Relaxed structures: F-43m GaSb(110) on F-43m ErNiSb(110)

1 cell of GaSb(110) on 1 of ErNiSb(110), with [1-10] along [1-10]; the film is strained by +2.3% and +2.3% in the plane and −1.2% along its normal. The learned potential PET-MAD placed the film on the substrate, for up to three pairs of terminations. DFT then relaxed up to 6 Å on each side of the interface, with the rest of the substrate held and the rest of the film rigid, and the same atoms of each slab alone.

The interface (10 Er, 11 Ga, 10 Ni and 21 Sb atoms), relaxed in r2SCAN+rVV10:
52
Lattice="4.4206 0 0 0 6.2516 0 0 0 57.6" pbc="T T F"
Sb 2.21 0.061 6.834
Er 2.207 3.178 6.889
Ni 4.417 1.495 7.086
Sb 4.418 3.139 9.135
Er 0 0.001 9.16
Ni 2.21 4.662 9.155
Sb 2.21 0 11.399
Ni 0 1.563 11.399
Er 2.21 3.126 11.399
Er 0 0 13.61
Sb 0 3.126 13.61
Ni 2.21 4.689 13.61
Sb 2.21 0 15.82
Ni 0 1.563 15.82
Er 2.21 3.126 15.82
Er 0 0 18.03
Sb 0 3.126 18.03
Ni 2.21 4.689 18.03
Sb 2.21 0 20.24
Ni 0 1.563 20.24
Er 2.21 3.126 20.24
Er 0 0.005 22.449
Sb 0 3.133 22.456
Ni 2.21 4.694 22.455
Sb 2.21 0.004 24.649
Ni 0 1.572 24.664
Er 2.21 3.13 24.685
Er 0 0.027 26.828
Sb 0 3.203 26.89
Ni 2.21 4.738 26.856
Sb 2.21 6.202 29.035
Ga 0 1.698 29.191
Sb 4.42 3.229 31.309
Ga 2.21 4.76 31.253
Sb 2.209 0.077 33.405
Ga 4.42 1.606 33.421
Sb 4.42 3.208 35.546
Ga 2.21 4.743 35.546
Sb 2.209 0.082 37.68
Ga 0 1.617 37.68
Sb 4.42 3.208 39.814
Ga 2.21 4.743 39.815
Sb 2.209 0.082 41.949
Ga 0 1.617 41.949
Sb 4.42 3.208 44.083
Ga 2.21 4.743 44.083
Sb 2.212 0.062 46.229
Ga 0.003 1.606 46.21
Sb 0.001 3.238 48.329
Ga 2.215 4.775 48.431
Ga 4.417 1.177 49.96
Sb 2.207 6.157 50.717

The slab of F-43m ErNiSb(110) alone (10 Er, 10 Ni and 10 Sb atoms), relaxed in r2SCAN+rVV10:
30
Lattice="4.4206 0 0 0 6.2516 0 0 0 33.6" pbc="T T F"
Sb 2.21 0.061 6.7
Er 2.207 3.178 6.755
Ni 4.417 1.495 6.952
Er 0 0.001 9.026
Sb 4.418 3.139 9.002
Ni 2.21 4.662 9.021
Sb 2.21 0 11.266
Ni 0 1.563 11.266
Er 2.21 3.126 11.266
Er 0 0 13.476
Sb 0 3.126 13.476
Ni 2.21 4.689 13.476
Sb 2.21 0 15.686
Ni 0 1.563 15.686
Er 2.21 3.126 15.686
Er 0 0 17.896
Sb 0 3.126 17.896
Ni 2.21 4.689 17.896
Sb 2.21 0 20.107
Ni 0 1.563 20.107
Er 2.21 3.126 20.107
Sb 0 3.121 22.316
Ni 2.211 4.695 22.307
Er 0 6.242 22.317
Sb 2.211 0.022 24.532
Ni 0 1.503 24.518
Er 2.211 3.127 24.538
Ni 2.211 4.664 26.532
Er 0.001 0.008 26.707
Sb 0.001 3.148 26.825

The strained slab of F-43m GaSb(110) alone (11 Ga and 11 Sb atoms), relaxed in r2SCAN+rVV10:
22
Lattice="4.4206 0 0 0 6.2516 0 0 0 35.84" pbc="T T F"
Sb 2.2 6.166 7.018
Ga 4.411 1.189 7.772
Ga 2.21 4.788 9.305
Sb 4.418 3.252 9.401
Sb 2.207 0.081 11.505
Ga 4.418 1.625 11.524
Sb 4.414 3.224 13.651
Ga 2.205 4.759 13.651
Sb 2.204 0.098 15.785
Ga 4.415 1.633 15.785
Sb 4.414 3.224 17.919
Ga 2.205 4.759 17.919
Sb 2.204 0.098 20.053
Ga 4.415 1.633 20.054
Sb 4.414 3.224 22.188
Ga 2.205 4.759 22.188
Sb 2.207 0.078 24.334
Ga 4.419 1.622 24.315
Sb 4.417 3.254 26.434
Ga 2.21 4.791 26.536
Ga 4.412 1.193 28.065
Sb 2.201 6.173 28.822
